Relaxed structures from a DFT study of Cl on O's site in amorphous In-Zn oxide (In:Zn = 2:1)

They can include metastable forms and reference structures, such as a clean host or a free molecule. Learned potentials proposed many of the starting structures, and made any amorphous part.

A periodic cell (ClIn48O95Zn24, charge +1), relaxed in r2SCAN:
168
Lattice="13.0111 0 0 0 13.0111 0 0 0 13.0111" pbc="T T T"
O 4.952 6.196 0.139
In 12.127 8.114 0.137
O 8.215 6.543 0.232
In 1.927 9.617 0.214
O 5.651 8.935 0.33
O 7.917 2.729 0.389
Zn 1.646 6.346 0.378
O 4.149 3.525 0.519
In 11.909 4.08 0.651
O 11 1.991 0.794
In 2.059 3.045 0.94
In 2.054 12.781 0.874
O 12.733 6.056 0.974
Zn 6.011 2.969 1.106
O 2.726 7.915 1.136
O 6.787 11.34 1.072
O 10.684 11.188 1.222
O 3.189 11.09 1.304
O 0.046 12.616 1.254
Zn 6.682 0.196 1.414
O 9.927 4.544 1.434
In 6.474 7.142 1.371
Zn 5.079 10.436 1.405
O 0.34 9.401 1.546
In 9.265 9.573 1.552
O 10.758 8.113 1.686
O 6.422 4.842 1.829
O 2.218 5.035 1.858
In 9.259 2.514 2.004
In 9.543 6.487 1.983
In 4.262 5.283 2.089
O 2.42 1.362 2.174
O 0.203 3.24 2.201
O 8.337 0.63 2.519
In 12.297 1.335 2.46
Zn 9.641 12.291 2.511
O 8.05 7.939 2.608
In 12.364 10.923 2.636
O 5.928 1.6 2.663
Zn 1.562 8.261 2.716
Zn 0.443 5.255 2.793
O 5.021 7.083 2.905
O 5.111 10.31 3.339
Zn 3.112 11.078 3.293
In 4.038 1.898 3.382
O 9.01 10.611 3.362
O 11.313 12.599 3.471
O 10.661 2.257 3.651
O 8.21 3.413 3.743
Zn 6.613 4.619 3.708
O 1.11 11.617 3.736
O 4.617 3.971 3.88
O 0.78 6.931 3.857
In 7.081 10.494 3.88
O 9.912 6.186 4.045
O 2.588 9.305 3.981
O 3.782 12.844 4.137
O 12.139 9.363 4.245
In 7.374 1.487 4.341
O 12.233 4.813 4.408
In 4.597 8.499 4.368
O 12.964 1.389 4.612
In 10.189 4.097 4.585
In 11.73 7.186 4.623
Zn 8.239 7.41 4.638
In 1.769 0.331 4.814
O 2.56 2.351 4.827
O 6.881 8.789 5.135
O 6.721 12.229 5.113
In 10.916 0.665 5.202
In 0.605 3.36 5.165
O 7 5.871 5.156
In 1.051 10.178 5.322
Zn 10.746 9.878 5.557
O 8.914 1.043 5.75
In 1.87 6.748 5.69
O 3.935 7.161 5.828
In 4.644 11.92 5.809
O 6.268 2.479 5.869
In 3.9 3.726 5.933
O 9.906 8.097 5.911
O 1.972 4.734 6.085
O 4.593 9.901 6.183
O 10.156 11.572 6.2
O 2.361 11.739 6.2
O 9.411 3.778 6.487
In 7.365 4.294 6.521
O 12.732 6.957 6.516
Zn 5.725 6.618 6.643
O 1.682 8.661 6.592
In 8.238 12.202 6.62
O 12.434 10.244 6.785
Zn 6.362 9.374 6.923
O 12.482 3.515 6.975
Cl 1.341 1.217 7.223
O 5.136 4.857 7.237
O 11.165 0.773 7.351
O 3.978 2.381 7.549
Zn 0.013 8.589 7.63
In 3.483 8.65 7.619
In 9.415 7.15 7.71
In 9.243 2.104 7.83
In 12.647 5.354 7.773
O 7.634 6.105 7.817
O 4.845 12.608 7.779
In 5.884 1.746 7.904
O 7.344 10.703 7.875
In 11.585 11.761 7.926
O 5.457 8.066 8.058
O 7.748 0.495 8.197
In 2.496 12.114 8.255
O 7.427 3.217 8.435
In 12.346 2.097 8.472
O 10.758 5.812 8.46
O 2.629 6.782 8.528
Zn 3.928 5.306 8.735
O 2.724 10.166 8.982
O 0.402 12.037 9.025
Zn 2.898 2.182 9.082
In 6.283 12.107 9.281
O 9.521 8.401 9.393
Zn 8.351 9.912 9.369
O 10.583 2.493 9.469
O 13.009 8.639 9.516
O 10.381 11.055 9.458
In 7.136 4.979 9.565
O 0.884 2.379 9.8
O 0.114 5.522 9.848
O 2.832 0.37 9.881
O 5.786 1.101 10.049
Zn 5.433 7.815 10.009
O 3.385 3.818 10.069
O 5.315 5.875 10.081
In 1.708 7.284 10.324
Zn 11.116 9.123 10.334
In 0.575 10.491 10.371
In 10.961 5.595 10.486
Zn 9.485 12.343 10.477
O 6.991 8.728 10.626
O 7.779 11.418 10.568
O 8.757 5.681 10.71
Zn 3.644 10.286 10.692
In 1.391 4.14 10.813
Zn 1.046 0.731 10.946
O 3.678 8.361 10.917
O 5.095 11.451 11.063
O 9.064 0.903 11.374
O 6.679 3.857 11.371
O 12.197 0.311 11.452
In 4.277 0.427 11.465
In 7.193 1.783 11.509
In 8.678 7.706 11.458
In 10.872 1.921 11.592
O 10.869 7.409 11.573
In 4.551 4.706 11.731
O 2.458 5.732 11.711
O 12.052 10.144 11.809
O 2.045 11.062 11.756
O 10.677 4.05 11.867
O 0.947 8.061 12.1
In 6.844 10.331 12.142
O 2.463 1.1 12.378
O 0.571 3.38 12.521
In 8.489 4.573 12.585
O 8.721 9.459 12.612
Zn 4.13 7.836 12.711
Zn 11.801 11.892 12.75
O 5.763 1.024 12.865

A periodic cell (ClIn48O95Zn24, charge +1), relaxed in HSE06:
168
Lattice="13.0111 0 0 0 13.0111 0 0 0 13.0111" pbc="T T T"
O 4.951 6.201 0.144
In 12.122 8.114 0.126
O 8.204 6.529 0.234
In 1.891 9.628 0.22
O 5.662 8.933 0.346
O 7.923 2.745 0.386
Zn 1.641 6.352 0.379
O 4.136 3.554 0.494
In 11.925 4.064 0.617
O 11 1.993 0.785
In 2.063 12.818 0.921
In 2.071 3.088 0.955
O 12.726 6.04 0.966
O 6.719 11.392 0.988
Zn 5.995 2.973 1.093
O 2.701 7.943 1.134
O 3.153 11.103 1.306
O 10.693 11.18 1.252
O 0.062 12.64 1.296
Zn 6.684 0.229 1.396
O 9.94 4.548 1.392
In 6.474 7.136 1.376
Zn 5.064 10.452 1.391
In 9.275 9.559 1.544
O 10.745 8.098 1.645
O 0.318 9.417 1.553
O 6.396 4.839 1.842
O 2.226 5.052 1.876
In 9.271 2.526 1.986
In 9.556 6.472 1.975
In 4.266 5.286 2.091
O 2.467 1.413 2.158
O 0.196 3.236 2.169
O 8.343 0.653 2.506
In 12.289 1.353 2.466
Zn 9.629 12.289 2.522
O 8.068 7.891 2.607
O 5.927 1.607 2.681
Zn 1.53 8.271 2.721
In 12.362 10.934 2.662
Zn 0.425 5.247 2.792
O 5.015 7.084 2.899
O 5.107 10.296 3.32
O 8.933 10.612 3.301
Zn 3.104 11.077 3.298
In 4.048 1.89 3.412
O 11.303 12.606 3.483
O 10.665 2.262 3.643
O 8.238 3.424 3.72
Zn 6.609 4.599 3.715
O 1.094 11.621 3.772
O 4.609 3.959 3.891
O 0.759 6.929 3.868
In 7.05 10.48 3.917
O 9.965 6.173 4.027
O 2.57 9.31 3.98
O 3.769 12.836 4.154
In 7.407 1.513 4.326
In 4.569 8.501 4.343
O 12.129 9.355 4.256
O 12.256 4.772 4.43
O 12.976 1.398 4.614
In 10.206 4.093 4.58
Zn 8.241 7.395 4.628
In 11.738 7.183 4.65
In 1.765 0.328 4.844
O 2.568 2.331 4.848
O 6.876 8.772 5.133
O 6.715 12.198 5.131
In 10.926 0.679 5.194
In 0.621 3.35 5.206
O 7.021 5.851 5.163
In 1.054 10.181 5.335
Zn 10.758 9.848 5.601
O 8.925 1.013 5.726
In 1.862 6.743 5.683
O 3.919 7.174 5.804
In 4.638 11.927 5.825
O 6.322 2.482 5.868
In 3.901 3.733 5.934
O 9.909 8.059 5.932
O 1.998 4.739 6.052
O 4.585 9.908 6.149
O 10.132 11.532 6.233
O 2.354 11.75 6.221
O 9.418 3.746 6.468
In 7.382 4.296 6.537
O 12.739 6.946 6.537
Zn 5.713 6.614 6.61
O 1.684 8.65 6.577
In 8.232 12.196 6.617
O 12.445 10.242 6.79
Zn 6.343 9.385 6.909
O 12.53 3.523 7.021
Cl 1.361 1.229 7.238
O 5.131 4.868 7.219
O 11.203 0.757 7.314
O 4.01 2.407 7.548
Zn 0.043 8.596 7.648
In 3.489 8.649 7.591
In 9.41 7.14 7.731
In 9.241 2.09 7.816
In 12.619 5.362 7.8
O 7.655 6.08 7.833
O 4.898 12.647 7.754
In 5.901 1.741 7.887
O 7.324 10.705 7.872
In 11.577 11.755 7.914
O 5.455 8.06 8.035
O 7.776 0.495 8.184
In 2.463 12.108 8.272
O 7.434 3.215 8.432
In 12.351 2.078 8.472
O 10.743 5.807 8.486
O 2.641 6.809 8.551
Zn 3.937 5.316 8.733
O 2.802 10.175 8.925
O 0.396 12.016 9.012
Zn 2.919 2.19 9.077
In 6.284 12.117 9.273
O 10.578 2.406 9.447
O 9.497 8.403 9.39
Zn 8.266 9.858 9.373
O 0.009 8.671 9.533
O 10.441 11.064 9.483
In 7.151 4.968 9.574
O 0.874 2.389 9.804
O 2.848 0.377 9.864
O 0.103 5.529 9.853
O 5.808 1.096 10.041
Zn 5.417 7.804 9.991
O 3.374 3.836 10.069
O 5.333 5.861 10.08
In 1.734 7.313 10.342
Zn 11.089 9.147 10.33
In 0.506 10.525 10.401
In 10.964 5.614 10.505
Zn 9.456 12.322 10.466
O 6.981 8.706 10.639
O 7.764 11.392 10.55
O 8.761 5.68 10.726
Zn 3.626 10.284 10.674
In 1.391 4.158 10.797
O 3.686 8.362 10.932
Zn 1.061 0.777 10.979
O 5.09 11.455 11.035
In 4.294 0.416 11.448
O 9.046 0.894 11.371
O 6.694 3.858 11.367
O 12.21 0.319 11.484
In 7.192 1.796 11.504
In 8.667 7.699 11.478
In 10.853 1.897 11.583
O 10.855 7.422 11.569
In 4.54 4.73 11.727
O 2.451 5.745 11.704
O 2.027 11.008 11.724
O 10.706 4.028 11.833
O 12.033 10.146 11.843
O 0.932 8.056 12.11
In 6.83 10.327 12.137
O 2.493 1.039 12.376
O 0.619 3.394 12.517
In 8.492 4.573 12.58
O 8.693 9.45 12.625
Zn 4.13 7.849 12.738
O 5.755 1.071 12.847
Zn 11.811 11.903 12.79

A periodic cell (ClIn48O95Zn24, charge -1), relaxed in r2SCAN:
168
Lattice="13.0111 0 0 0 13.0111 0 0 0 13.0111" pbc="T T T"
O 4.957 6.178 0.112
In 12.1 8.125 0.143
O 8.306 6.466 0.249
In 1.946 9.523 0.23
Zn 1.64 6.258 0.315
O 7.941 2.807 0.389
O 5.663 8.901 0.386
O 4.128 3.542 0.705
In 11.918 4.074 0.725
In 2.021 12.661 0.698
O 11.104 2.011 0.76
O 6.75 11.381 0.944
In 2.063 3.031 1.016
O 12.696 6.079 1.001
Zn 6.035 2.996 1.098
O 2.724 7.831 1.18
O 0.023 12.527 1.243
Zn 6.654 0.209 1.304
In 6.484 7.086 1.345
O 3.185 11.034 1.312
O 10.667 11.098 1.307
Zn 5.105 10.448 1.395
O 0.35 9.388 1.576
In 9.214 9.533 1.562
O 10.747 8.116 1.708
O 10.149 4.498 1.846
O 6.413 4.869 1.823
In 9.309 2.467 1.934
O 2.155 5.067 1.94
O 2.506 1.232 2.013
In 9.588 6.463 2.016
In 4.223 5.295 2.117
O 8.356 0.607 2.433
In 12.286 1.226 2.431
O 0.292 3.136 2.389
O 5.965 1.554 2.618
O 8.023 7.895 2.587
Zn 9.625 12.246 2.553
In 12.364 10.879 2.702
Zn 0.381 5.528 2.769
Zn 1.569 8.287 2.752
O 5.029 7.073 2.917
In 4.057 1.795 3.274
O 5.144 10.278 3.335
Zn 3.099 11.126 3.276
O 8.961 10.582 3.366
O 11.3 12.565 3.503
O 10.67 2.206 3.632
O 8.193 3.368 3.672
Zn 6.568 4.508 3.679
O 4.609 3.891 3.822
O 1.109 11.665 3.793
O 0.716 7.049 3.951
O 2.6 9.361 3.981
In 7.074 10.423 3.965
O 9.82 6.283 4.158
O 3.799 12.808 4.158
In 7.403 1.444 4.28
In 10.143 4.12 4.414
O 12.179 4.87 4.387
In 4.552 8.495 4.357
O 12.18 9.434 4.369
O 12.965 1.376 4.626
In 0.702 3.373 4.568
Zn 8.083 7.286 4.552
O 2.575 2.274 4.688
In 1.776 0.338 4.928
In 11.711 7.163 4.861
O 6.886 5.798 5.116
O 6.739 12.205 5.116
In 10.939 0.691 5.227
O 6.942 8.724 5.219
In 1.056 10.237 5.36
O 8.913 1.009 5.705
O 1.942 4.668 5.72
In 1.868 6.736 5.743
O 6.33 2.459 5.806
In 3.869 3.687 5.839
O 3.916 7.164 5.822
Zn 10.89 9.94 5.778
In 4.677 11.918 5.831
O 10.237 8.134 6.16
O 4.643 9.893 6.184
O 10.254 11.659 6.284
O 2.391 11.813 6.283
O 9.446 3.755 6.385
In 7.397 4.272 6.453
O 1.692 8.712 6.559
In 8.274 12.187 6.603
Zn 5.663 6.578 6.658
O 12.895 6.817 6.674
Zn 6.391 9.325 7.013
O 12.567 10.378 6.96
O 5.009 4.829 7.208
Cl 1.16 1.371 7.308
O 3.994 2.199 7.312
O 11.172 0.953 7.386
In 3.462 8.755 7.644
O 7.629 6.098 7.748
Zn 0.057 8.56 7.65
In 5.892 1.689 7.833
In 9.163 2.101 7.791
In 9.482 7.065 7.79
O 4.9 12.538 7.815
O 7.423 10.69 7.859
In 12.975 5.163 7.955
In 11.7 11.969 8.028
O 7.723 0.491 8.141
O 5.408 8.039 8.083
In 12.135 2.638 8.344
In 2.617 12.242 8.302
O 7.345 3.241 8.354
O 10.921 5.814 8.468
O 2.538 6.988 8.488
Zn 3.672 5.374 8.576
O 2.064 4.223 8.761
Zn 2.963 2.489 8.866
O 2.719 10.273 9.015
Zn 8.694 10.132 9.243
O 0.488 12.179 9.247
O 10.323 2.696 9.418
O 9.498 8.411 9.418
O 10.503 11.037 9.431
In 6.366 12.107 9.367
In 7.017 4.994 9.49
O 0.02 8.648 9.541
O 2.796 0.675 9.725
O 5.813 1.117 9.999
O 5.104 5.747 9.966
Zn 5.323 7.718 10.036
O 0.084 5.609 10.123
O 12.973 2.322 10.289
Zn 11.167 9.039 10.327
In 1.65 7.19 10.363
In 0.61 10.462 10.393
In 10.97 5.582 10.497
Zn 0.905 0.653 10.644
O 8.697 5.701 10.595
O 7.971 11.414 10.574
O 6.866 8.55 10.742
Zn 3.692 10.308 10.72
Zn 9.758 12.337 10.737
O 3.519 3.085 10.798
In 1.372 3.965 10.786
O 3.604 8.363 10.963
O 5.221 11.342 10.994
O 6.664 3.882 11.328
O 9.063 1.015 11.36
In 4.102 1.116 11.367
In 10.956 1.996 11.42
In 8.654 7.703 11.421
O 11.633 13.006 11.374
In 7.211 1.799 11.459
O 10.829 7.399 11.592
O 2.502 5.622 11.653
In 4.51 4.665 11.763
O 12.087 10.045 11.85
O 2.05 11.014 11.812
O 10.598 4.116 11.976
In 6.834 10.282 12.056
O 2.143 1.027 12.242
O 0.946 7.959 12.169
In 8.447 4.572 12.432
O 8.7 9.429 12.62
O 0.637 3.588 12.679
Zn 4.148 7.84 12.735
O 5.698 1.202 12.818
Zn 11.708 11.768 12.817

A periodic cell (ClIn48O95Zn24, charge -1), relaxed in HSE06:
168
Lattice="13.0111 0 0 0 13.0111 0 0 0 13.0111" pbc="T T T"
O 4.956 6.182 0.119
In 12.098 8.123 0.134
O 8.302 6.455 0.249
In 1.915 9.539 0.238
Zn 1.645 6.284 0.327
O 7.947 2.833 0.4
O 5.671 8.902 0.403
O 4.126 3.579 0.705
In 11.924 4.067 0.692
In 2.021 12.704 0.738
O 11.116 2.026 0.776
O 6.688 11.429 0.865
O 12.7 6.058 0.997
Zn 6.033 3.015 1.099
In 2.076 3.108 1.071
O 2.704 7.872 1.187
Zn 6.661 0.241 1.285
In 6.487 7.088 1.341
O 3.157 11.061 1.308
O 10.678 11.085 1.333
O 0.031 12.564 1.269
Zn 5.098 10.466 1.385
O 0.324 9.41 1.573
In 9.23 9.514 1.554
O 10.738 8.091 1.674
O 10.16 4.505 1.803
O 6.403 4.883 1.846
In 9.321 2.488 1.929
O 2.541 1.291 1.988
O 2.176 5.107 1.963
In 9.59 6.449 2.015
In 4.242 5.305 2.124
O 8.366 0.634 2.422
In 12.278 1.257 2.446
O 0.3 3.173 2.421
O 5.967 1.561 2.634
O 8.036 7.859 2.58
Zn 9.611 12.244 2.552
In 12.365 10.905 2.72
Zn 0.363 5.502 2.772
Zn 1.506 8.297 2.759
O 5.03 7.082 2.916
In 4.067 1.786 3.293
O 5.144 10.264 3.325
O 8.892 10.584 3.302
Zn 3.084 11.13 3.272
O 11.288 12.588 3.499
O 10.672 2.22 3.642
O 8.212 3.378 3.663
Zn 6.564 4.491 3.694
O 4.603 3.877 3.828
O 1.108 11.682 3.812
O 0.675 7.033 3.961
O 2.57 9.367 3.967
In 7.054 10.395 3.998
O 9.832 6.263 4.158
O 3.798 12.804 4.165
In 7.431 1.465 4.269
In 4.498 8.501 4.324
In 10.138 4.108 4.44
O 12.167 4.843 4.441
O 12.201 9.473 4.369
Zn 8.065 7.258 4.531
O 12.971 1.376 4.625
In 0.699 3.36 4.597
O 2.577 2.26 4.691
In 1.78 0.339 4.944
In 11.713 7.092 4.915
O 6.888 5.779 5.133
O 6.74 12.171 5.127
In 10.942 0.688 5.223
O 6.986 8.719 5.241
In 1.049 10.243 5.365
O 8.923 0.985 5.684
O 1.954 4.667 5.688
In 1.855 6.726 5.734
O 6.375 2.459 5.808
In 3.861 3.695 5.832
O 3.889 7.173 5.789
Zn 10.917 9.917 5.796
In 4.682 11.91 5.826
O 10.3 8.094 6.202
O 4.642 9.887 6.152
O 10.239 11.63 6.292
O 2.391 11.817 6.284
O 9.427 3.733 6.39
In 7.393 4.277 6.483
O 1.691 8.704 6.536
Zn 5.636 6.58 6.625
In 8.273 12.182 6.596
O 12.926 6.782 6.708
Zn 6.384 9.329 7.011
O 12.581 10.38 6.973
O 4.986 4.845 7.188
Cl 1.173 1.37 7.304
O 4.022 2.227 7.302
O 11.198 0.93 7.357
In 3.459 8.753 7.619
Zn 0.087 8.555 7.663
In 5.9 1.683 7.821
In 9.153 2.092 7.78
O 7.656 6.081 7.769
In 9.489 7.055 7.82
O 4.918 12.548 7.788
O 7.417 10.698 7.857
In 12.958 5.139 7.989
In 11.697 11.96 8.023
O 7.727 0.494 8.117
O 5.395 8.032 8.06
In 12.143 2.611 8.348
In 2.636 12.234 8.294
O 7.336 3.241 8.366
O 10.919 5.809 8.497
O 2.547 7.014 8.511
Zn 3.671 5.39 8.581
Zn 2.972 2.51 8.846
O 2.061 4.234 8.781
O 2.757 10.275 8.969
Zn 8.704 10.144 9.227
O 0.489 12.175 9.256
O 10.333 2.625 9.388
O 9.488 8.411 9.422
O 10.512 11.036 9.422
In 6.368 12.105 9.357
In 7.03 4.993 9.505
O 0.028 8.662 9.552
O 2.83 0.688 9.678
O 5.818 1.107 9.99
O 5.117 5.733 9.967
Zn 5.318 7.713 10.022
O 0.086 5.608 10.141
O 12.976 2.305 10.297
Zn 11.161 9.047 10.324
In 1.661 7.192 10.38
In 0.582 10.473 10.403
In 10.98 5.602 10.516
Zn 0.97 0.665 10.603
O 8.706 5.701 10.608
O 7.969 11.408 10.564
Zn 3.677 10.284 10.702
O 3.514 3.095 10.809
In 1.371 3.965 10.798
O 6.862 8.523 10.761
Zn 9.723 12.34 10.751
O 5.237 11.289 10.936
O 3.609 8.343 10.973
In 4.109 1.138 11.347
O 9.026 1.052 11.343
O 6.673 3.895 11.334
In 7.191 1.826 11.45
In 10.934 1.98 11.4
In 8.646 7.701 11.432
O 11.539 12.988 11.404
O 10.821 7.407 11.594
O 2.493 5.619 11.662
In 4.501 4.683 11.766
O 2.049 10.956 11.781
O 10.612 4.098 11.947
O 12.085 10.046 11.859
In 6.824 10.273 12.041
O 2.184 0.93 12.195
O 0.937 7.954 12.178
In 8.461 4.573 12.431
O 8.679 9.422 12.632
O 0.664 3.555 12.695
O 5.69 1.248 12.801
Zn 4.149 7.852 12.759
Zn 11.71 11.765 12.843

A periodic cell (In48O96Zn24), relaxed in r2SCAN:
168
Lattice="13.0111 0 0 0 13.0111 0 0 0 13.0111" pbc="T T T"
O 4.947 6.201 0.137
O 8.215 6.515 0.216
In 12.105 8.12 0.152
In 1.925 9.585 0.241
Zn 1.647 6.308 0.327
O 7.914 2.752 0.409
O 5.645 8.94 0.354
In 11.901 4.065 0.62
O 4.129 3.546 0.708
O 11.064 2.012 0.765
In 2.034 12.731 0.802
O 12.689 6.055 0.947
In 2.039 3.091 1.04
O 6.747 11.4 1.009
Zn 6.024 2.995 1.145
O 2.727 7.897 1.171
O 3.164 11.071 1.345
O 10.648 11.139 1.26
O 0.034 12.569 1.282
Zn 6.607 0.233 1.377
O 9.938 4.543 1.392
In 6.466 7.13 1.362
Zn 5.072 10.473 1.392
O 0.322 9.408 1.563
In 9.214 9.551 1.558
O 10.728 8.112 1.693
O 6.41 4.878 1.859
O 2.18 5.113 1.899
In 9.295 2.49 1.966
In 9.53 6.477 1.979
O 2.434 1.319 2.125
In 4.236 5.305 2.13
O 0.21 3.277 2.317
In 12.302 1.321 2.418
O 8.329 0.633 2.514
Zn 9.61 12.276 2.511
O 8.015 7.938 2.597
O 5.921 1.575 2.693
Zn 0.365 5.382 2.746
Zn 1.536 8.292 2.727
In 12.336 10.903 2.677
O 5.012 7.103 2.918
O 5.107 10.339 3.339
Zn 3.068 11.097 3.317
In 4.013 1.864 3.371
O 8.964 10.613 3.363
O 11.287 12.601 3.45
O 10.652 2.264 3.655
O 8.189 3.388 3.709
Zn 6.591 4.581 3.719
O 1.081 11.64 3.802
O 4.602 3.926 3.882
O 0.671 7.008 3.854
In 7.057 10.509 3.92
O 2.557 9.328 4.008
O 9.774 6.201 4.062
O 3.742 12.834 4.184
In 7.417 1.46 4.346
O 12.11 9.419 4.315
O 12.096 4.902 4.363
In 4.568 8.539 4.351
O 12.977 1.43 4.536
In 10.098 4.103 4.57
Zn 8.154 7.371 4.613
O 2.502 2.325 4.834
In 11.678 7.112 4.774
In 1.713 0.371 4.867
In 0.551 3.439 4.934
O 6.739 12.275 5.139
In 11.001 0.638 5.195
O 6.888 5.88 5.157
O 6.886 8.798 5.169
In 0.957 10.246 5.375
In 1.854 6.861 5.619
O 1.965 4.821 5.741
Zn 10.754 9.842 5.694
O 9.031 1.047 5.834
O 3.908 7.232 5.826
In 4.645 11.994 5.848
O 6.356 2.437 5.891
In 3.794 3.763 5.873
O 10.04 8.008 6.015
O 4.577 9.976 6.189
O 10.162 11.563 6.295
O 2.203 11.971 6.34
O 9.307 3.864 6.481
In 7.243 4.34 6.539
Zn 5.635 6.64 6.642
O 12.868 6.83 6.609
O 1.675 8.758 6.574
In 8.245 12.177 6.66
O 12.693 3.477 6.898
O 12.418 10.156 6.909
O 12.074 0.477 6.992
Zn 6.343 9.372 6.961
O 5.016 4.857 7.209
O 3.891 2.215 7.312
In 3.446 8.77 7.641
Zn 0.056 8.477 7.679
In 9.007 2.168 7.75
O 7.628 6.107 7.838
In 9.539 6.949 7.771
O 4.812 12.58 7.842
In 5.8 1.705 7.882
In 0.128 5.223 7.941
O 7.34 10.692 7.901
In 11.667 11.731 7.999
O 7.628 0.493 8.15
O 5.397 8.07 8.062
In 12.34 2.041 8.279
In 2.562 12.234 8.348
O 7.277 3.253 8.443
O 10.994 5.659 8.424
O 2.512 6.997 8.492
Zn 3.686 5.428 8.594
O 2.036 4.248 8.703
Zn 2.94 2.529 8.898
O 2.728 10.269 9.024
O 10.473 1.946 9.149
O 0.473 12.14 9.168
Zn 8.444 9.925 9.344
O 9.553 8.357 9.363
In 6.283 12.105 9.368
O 10.419 11.043 9.489
In 7.046 5.021 9.587
O 0.008 8.655 9.56
O 2.662 0.747 9.696
O 5.789 1.129 10.038
O 5.116 5.781 9.992
Zn 5.372 7.761 10.016
O 0.092 2.363 10.144
O 0.127 5.623 10.081
Zn 11.131 9.101 10.337
In 1.678 7.237 10.381
In 0.603 10.48 10.402
In 11.029 5.639 10.475
Zn 9.573 12.384 10.54
O 8.767 5.681 10.647
O 6.96 8.652 10.613
O 7.875 11.409 10.561
Zn 3.679 10.307 10.741
Zn 0.87 0.634 10.81
O 3.538 3.12 10.77
In 1.407 4 10.781
O 3.648 8.36 10.939
O 5.174 11.381 11.036
O 12.019 0.111 11.449
O 9.1 0.981 11.389
In 4.095 1.13 11.371
In 11.014 1.921 11.391
O 6.699 3.897 11.39
In 8.664 7.695 11.443
In 7.213 1.794 11.523
O 10.838 7.413 11.597
O 2.508 5.642 11.659
O 10.673 3.994 11.761
In 4.533 4.678 11.794
O 12.076 10.075 11.847
O 2.052 11.035 11.797
In 6.814 10.322 12.092
O 0.956 7.992 12.173
O 2.22 1.033 12.3
In 8.539 4.557 12.533
O 0.628 3.485 12.611
O 8.675 9.442 12.616
Zn 4.126 7.85 12.733
O 5.684 1.186 12.847
Zn 11.736 11.809 12.801
